Relaxed surfaces of ReTe3 (Im-3)

Miller indices refer to the conventional cell with roughly a = 9.5 Å. A slab's termination, or an adsorbate's site, needn't be the most stable one. Unless it was free, the lattice is the bulk crystal's, which may come from another functional.

A (100) slab (8 Re and 24 Te atoms), relaxed in r2SCAN with the first 16 atoms held:
32
Lattice="9.5405 0 0 0 9.5405 0 0 0 22.5926" pbc="T T F"
Te 0 3.18 5.936
Te 0 6.36 5.936
Te 3.273 4.77 6.191
Te 6.267 4.77 6.191
Re 2.336 2.46 7.053
Re 7.205 2.46 7.053
Re 2.336 7.081 7.053
Re 7.205 7.081 7.053
Te 1.483 0 7.437
Te 8.058 0 7.437
Te 4.77 1.615 7.59
Te 4.77 7.926 7.59
Te 1.661 3.302 9.312
Te 7.88 3.302 9.312
Te 1.661 6.238 9.312
Te 7.88 6.238 9.312
Te 4.77 1.594 10.72
Te 4.77 7.947 10.72
Te 1.485 0 10.933
Te 8.056 0 10.933
Re 2.424 2.33 11.654
Re 7.116 2.33 11.654
Re 2.424 7.21 11.654
Re 7.116 7.21 11.654
Te 3.304 4.77 12.576
Te 6.237 4.77 12.576
Te 0 3.219 12.737
Te 0 6.321 12.737
Te 3.197 1.457 13.99
Te 6.344 1.457 13.99
Te 3.197 8.084 13.99
Te 6.344 8.084 13.99

A (100) slab with CO2H added as an adsorbate (1 C, 1 H, 2 O, 8 Re and 24 Te atoms), relaxed in r2SCAN with the first 16 atoms held:
36
Lattice="9.5405 0 0 0 9.5405 0 0 0 22.5926" pbc="T T F"
Te 3.164 1.444 6.072
Te 6.376 1.444 6.072
Te 3.164 8.096 6.072
Te 6.376 8.096 6.072
Te 0 3.237 7.33
Te 0 6.303 7.33
Te 3.288 4.77 7.459
Te 6.253 4.77 7.459
Re 2.385 2.385 8.395
Re 7.155 2.385 8.395
Re 2.385 7.155 8.395
Re 7.155 7.155 8.395
Te 1.468 0 9.119
Te 8.073 0 9.119
Te 4.77 1.661 9.312
Te 4.77 7.88 9.312
Te 1.618 3.241 10.745
Te 7.952 3.26 10.742
Te 1.613 6.217 10.717
Te 7.924 6.263 10.733
Te 4.8 1.619 12.426
Te 4.776 7.925 12.452
Te 1.477 9.504 12.495
Te 8.06 9.531 12.561
Re 7.234 2.448 12.995
Re 2.333 7.057 12.966
Re 7.216 7.077 12.991
Re 2.38 2.384 13.132
Te 3.294 4.782 13.806
Te 6.275 4.764 13.844
Te 0.008 6.344 14.092
Te 9.529 3.139 14.203
C 2.866 1.513 15.038
O 2.928 0.332 15.33
O 3.146 2.428 16.025
H 3.341 1.9 16.818

A (100) slab with CO2H added as an adsorbate (1 C, 1 H, 2 O, 8 Re and 24 Te atoms), relaxed in r2SCAN with the first 16 atoms held:
36
Lattice="9.5405 0 0 0 9.5405 0 0 0 22.5926" pbc="T T F"
Te 3.164 1.444 6.072
Te 6.376 1.444 6.072
Te 3.164 8.096 6.072
Te 6.376 8.096 6.072
Te 0 3.237 7.33
Te 0 6.303 7.33
Te 3.288 4.77 7.459
Te 6.253 4.77 7.459
Re 2.385 2.385 8.395
Re 7.155 2.385 8.395
Re 2.385 7.155 8.395
Re 7.155 7.155 8.395
Te 1.468 0 9.119
Te 8.073 0 9.119
Te 4.77 1.661 9.312
Te 4.77 7.88 9.312
Te 7.933 3.277 10.729
Te 7.933 6.263 10.729
Te 1.642 3.292 10.772
Te 1.642 6.249 10.772
Te 1.402 0 12.222
Te 4.796 1.626 12.375
Te 4.796 7.915 12.375
Te 7.999 0 12.51
Re 7.21 2.458 12.975
Re 7.21 7.082 12.975
Re 2.345 2.334 13.07
Re 2.345 7.206 13.07
Te 3.255 4.77 13.837
Te 6.243 4.77 13.858
Te 9.504 3.133 14.18
Te 9.504 6.408 14.18
O 2.681 1.153 14.878
O 2.681 8.388 14.878
C 2.787 0 15.384
H 3.006 0 16.462

A (100) slab with CO2H added as an adsorbate (1 C, 1 H, 2 O, 8 Re and 24 Te atoms), relaxed in r2SCAN with the first 16 atoms held:
36
Lattice="9.5405 0 0 0 9.5405 0 0 0 22.5926" pbc="T T F"
Te 3.164 1.444 6.072
Te 6.376 1.444 6.072
Te 3.164 8.096 6.072
Te 6.376 8.096 6.072
Te 0 3.237 7.33
Te 0 6.303 7.33
Te 3.288 4.77 7.459
Te 6.253 4.77 7.459
Re 2.385 2.385 8.395
Re 7.155 2.385 8.395
Re 2.385 7.155 8.395
Re 7.155 7.155 8.395
Te 1.468 0 9.119
Te 8.073 0 9.119
Te 4.77 1.661 9.312
Te 4.77 7.88 9.312
Te 1.575 3.259 10.735
Te 7.923 6.219 10.719
Te 1.608 6.26 10.729
Te 7.882 3.22 10.776
Te 4.761 1.58 12.416
Te 4.77 7.914 12.424
Te 8.07 9.496 12.53
Te 1.491 9.529 12.581
Re 2.325 2.448 12.976
Re 7.208 7.048 12.971
Re 2.333 7.072 12.983
Re 7.177 2.386 13.096
Te 3.286 4.76 13.807
Te 6.257 4.79 13.873
Te 0.004 6.32 14.084
Te 0.041 3.172 14.182
O 4.832 0.702 14.989
O 6.817 1.78 15.091
C 5.827 1.126 15.58
H 5.926 0.95 16.663

A (100) slab (8 Re and 24 Te atoms), relaxed in r2SCAN with the first 16 atoms held:
32
Lattice="9.5405 0 0 0 9.5405 0 0 0 22.5926" pbc="T T F"
Te 3.164 1.444 6.072
Te 6.376 1.444 6.072
Te 3.164 8.096 6.072
Te 6.376 8.096 6.072
Te 0 3.237 7.33
Te 0 6.303 7.33
Te 3.288 4.77 7.459
Te 6.253 4.77 7.459
Re 2.385 2.385 8.395
Re 7.155 2.385 8.395
Re 2.385 7.155 8.395
Re 7.155 7.155 8.395
Te 1.468 0 9.119
Te 8.073 0 9.119
Te 4.77 1.661 9.312
Te 4.77 7.88 9.312
Te 7.926 3.264 10.747
Te 7.926 6.276 10.747
Te 1.62 3.265 10.75
Te 1.62 6.276 10.75
Te 4.772 1.622 12.469
Te 4.772 7.919 12.469
Te 1.486 0 12.618
Te 8.057 0 12.61
Re 2.332 2.458 13.013
Re 7.213 2.458 13.01
Re 2.332 7.082 13.013
Re 7.213 7.083 13.01
Te 3.277 4.77 13.868
Te 6.272 4.77 13.861
Te 0.001 3.17 14.133
Te 0.001 6.37 14.133
